Relaxed structures: Pm-3m MgAu(110) on Pm-3m VIr3(110)

4 cells of MgAu(110) on 3 of VIr3(110), with [001] along [1-11]; the film is strained by +1.1% and +1.1% in the plane and −0.7% along its normal. The learned potential PET-MAD placed the film on the substrate, for up to three pairs of terminations. DFT then relaxed up to 6 Å on each side of the interface, with the rest of the substrate held and the rest of the film rigid, and the same atoms of each slab alone.

The strained slab of Pm-3m MgAu(110) alone (20 Au and 20 Mg atoms), relaxed in r2SCAN+rVV10:
40
Lattice="3.7997 5.3735 0 -7.5993 5.3735 0 0 0 22.4" pbc="T T F"
Mg -2.404 2.756 6.55
Mg -6.121 5.384 6.551
Mg -0.421 5.384 6.551
Mg -4.304 8.13 6.55
Au 0.445 2.668 6.725
Au -3.27 5.474 6.725
Au 2.428 5.473 6.725
Au -1.455 8.04 6.724
Mg -0.46 1.382 8.944
Mg -4.26 4.069 8.891
Au -1.411 4.068 8.889
Mg 1.439 4.069 8.893
Au -5.21 6.755 8.889
Mg -2.36 6.755 8.945
Au 0.49 6.757 8.89
Au -3.31 9.442 8.89
Mg -2.353 2.72 11.205
Au 0.497 2.72 11.205
Mg -6.152 5.407 11.205
Au -3.303 5.407 11.205
Mg -0.453 5.407 11.205
Au 2.397 5.407 11.205
Mg -4.252 8.094 11.205
Au -1.403 8.094 11.205
Mg -0.455 1.379 13.479
Mg -4.255 4.066 13.479
Au -1.406 4.063 13.479
Mg 1.445 4.066 13.479
Au -5.205 6.75 13.479
Au 0.494 6.75 13.479
Mg -2.355 6.753 13.479
Au -3.306 9.436 13.479
Au 0.496 2.721 15.657
Au -3.304 5.408 15.657
Au 2.395 5.408 15.657
Au -1.404 8.095 15.657
Mg -2.356 2.723 15.803
Mg -6.156 5.41 15.803
Mg -0.456 5.41 15.803
Mg -4.256 8.097 15.803

The interface (20 Au, 45 Ir, 20 Mg and 15 V atoms), relaxed in r2SCAN+rVV10:
100
Lattice="3.7997 5.3735 0 -7.5993 5.3735 0 0 0 38.4" pbc="T T F"
Ir -5.698 6.669 7.649
Ir -1.898 6.669 7.649
Ir 1.901 6.669 7.649
Ir -5.695 4.08 7.651
Ir -1.896 4.08 7.651
Ir 1.904 4.08 7.651
V -7.596 5.374 8.774
V -3.797 5.374 8.774
V 0.003 5.374 8.774
Ir -3.798 2.688 8.919
Ir 0.002 2.688 8.919
Ir -3.798 8.062 8.919
Ir -1.899 1.347 10.25
Ir -5.698 6.72 10.25
Ir -1.898 6.72 10.25
Ir -1.901 4.025 10.253
Ir 1.899 4.025 10.253
Ir -1.901 9.398 10.253
V -3.797 2.685 11.539
V 0.003 2.685 11.539
V -3.797 8.059 11.539
Ir 0.001 0.001 11.594
Ir -3.799 5.375 11.594
Ir 0.001 5.375 11.594
Ir -1.9 1.343 12.917
Ir -5.699 4.03 12.917
Ir -1.9 4.03 12.917
Ir 1.9 4.03 12.917
Ir -5.699 6.717 12.917
Ir -1.9 6.717 12.917
V 0 0 14.26
Ir -3.8 2.687 14.26
Ir 0 2.687 14.26
V -3.8 5.373 14.26
V 0 5.373 14.26
Ir -3.8 8.06 14.26
Ir -1.9 1.349 15.623
Ir -1.898 4.021 15.625
Ir 1.896 4.024 15.622
Ir -5.699 6.726 15.623
Ir -1.899 6.725 15.622
Ir -1.901 9.396 15.619
V 0.004 2.683 16.901
Ir -3.791 5.375 16.93
Ir -0.003 5.378 16.945
Ir 3.795 5.371 16.94
V -3.805 8.066 16.942
V 0.003 8.056 16.921
Ir -1.899 1.344 18.346
Ir -1.88 4.014 18.343
Ir -5.696 6.723 18.321
Ir -1.905 9.385 18.325
Ir 1.888 4.056 18.377
Ir -1.898 6.725 18.365
V -3.79 5.354 19.413
V -3.781 10.731 19.441
V -0.017 5.394 19.454
Ir -3.818 2.714 19.594
Ir 0.013 2.664 19.575
Ir -3.82 8.053 19.594
Au -5.509 6.547 21.206
Au -1.75 4.064 21.252
Mg 1.58 3.936 21.417
Mg -2.207 6.841 21.399
Mg -4.379 4.07 21.849
Au 0.605 6.592 21.792
Au -3.288 9.561 21.821
Mg -0.541 1.516 21.871
Mg -0.553 5.313 23.817
Mg -4.333 8.025 23.819
Mg -2.412 2.763 23.949
Au 2.257 5.337 23.905
Au -3.271 5.455 23.924
Au 0.504 2.763 24.02
Mg -6.171 5.474 23.962
Au -1.531 8.034 23.953
Mg -0.537 1.399 26.229
Mg -4.337 4.086 26.229
Au -1.487 4.086 26.229
Mg 1.362 4.086 26.229
Au -5.287 6.773 26.229
Mg -2.437 6.773 26.229
Au 0.413 6.773 26.229
Au -3.387 9.459 26.229
Mg -2.439 2.745 28.503
Au 0.41 2.742 28.503
Mg -6.239 5.432 28.503
Au -3.39 5.429 28.503
Mg -0.539 5.432 28.503
Au 2.309 5.429 28.503
Mg -4.339 8.118 28.503
Au -1.49 8.115 28.503
Au -1.489 4.087 30.681
Au -5.288 6.774 30.681
Au 0.411 6.774 30.681
Au -3.388 9.461 30.681
Mg -0.541 1.403 30.827
Mg -4.341 4.089 30.827
Mg 1.359 4.089 30.827
Mg -2.441 6.776 30.827
